Relaxed structures: F-43m AlSb(110) on I-42d ZnSnSb2(110)

2 cells of AlSb(110) on 1 of ZnSnSb2(110), with [1-1-2] along [1-11]; the film is strained by +2.3% and +2.0% in the plane and −1.3% along its normal. The learned potential PET-MAD placed the film on the substrate, for up to three pairs of terminations. DFT then relaxed up to 6 Å on each side of the interface, with the rest of the substrate held and the rest of the film rigid, and the same atoms of each slab alone.

The strained slab of F-43m AlSb(110) alone (22 Al and 22 Sb atoms), relaxed in r2SCAN+rVV10:
44
Lattice="7.7172 0 0 -2.595 7.2678 0 0 0 35.84" pbc="T T F"
Sb 3.762 2.779 6.963
Sb -1.394 6.413 6.963
Al 3.509 0.238 7.726
Al 6.07 3.872 7.726
Al 2.612 3.59 9.244
Al -2.544 7.223 9.244
Sb 0.068 2.663 9.336
Sb 2.629 6.297 9.336
Sb 3.876 2.698 11.449
Sb -1.28 6.332 11.448
Al -1.28 3.612 11.474
Al 1.281 7.246 11.474
Sb 0.031 2.684 13.613
Al 2.578 3.61 13.613
Sb 2.592 6.318 13.613
Al -2.578 7.244 13.613
Sb 3.89 2.684 15.765
Al -1.281 3.61 15.764
Sb -1.267 6.318 15.765
Al 1.28 7.244 15.764
Sb 0.031 2.684 17.916
Al 2.578 3.61 17.916
Sb 2.592 6.318 17.916
Al -2.578 7.244 17.916
Sb 3.89 2.684 20.068
Al -1.281 3.61 20.068
Sb -1.267 6.318 20.068
Al 1.28 7.244 20.068
Sb 0.031 2.684 22.22
Al 2.578 3.61 22.22
Sb 2.592 6.318 22.22
Al -2.578 7.244 22.22
Sb 3.876 2.697 24.383
Al -1.287 3.615 24.363
Sb -1.281 6.331 24.383
Al 1.274 7.249 24.363
Sb 0.062 2.659 26.499
Sb 2.623 6.293 26.499
Al 2.605 3.587 26.599
Al -2.551 7.221 26.599
Al 3.497 0.228 28.103
Al 6.058 3.862 28.103
Sb 3.759 2.764 28.872
Sb -1.397 6.398 28.872
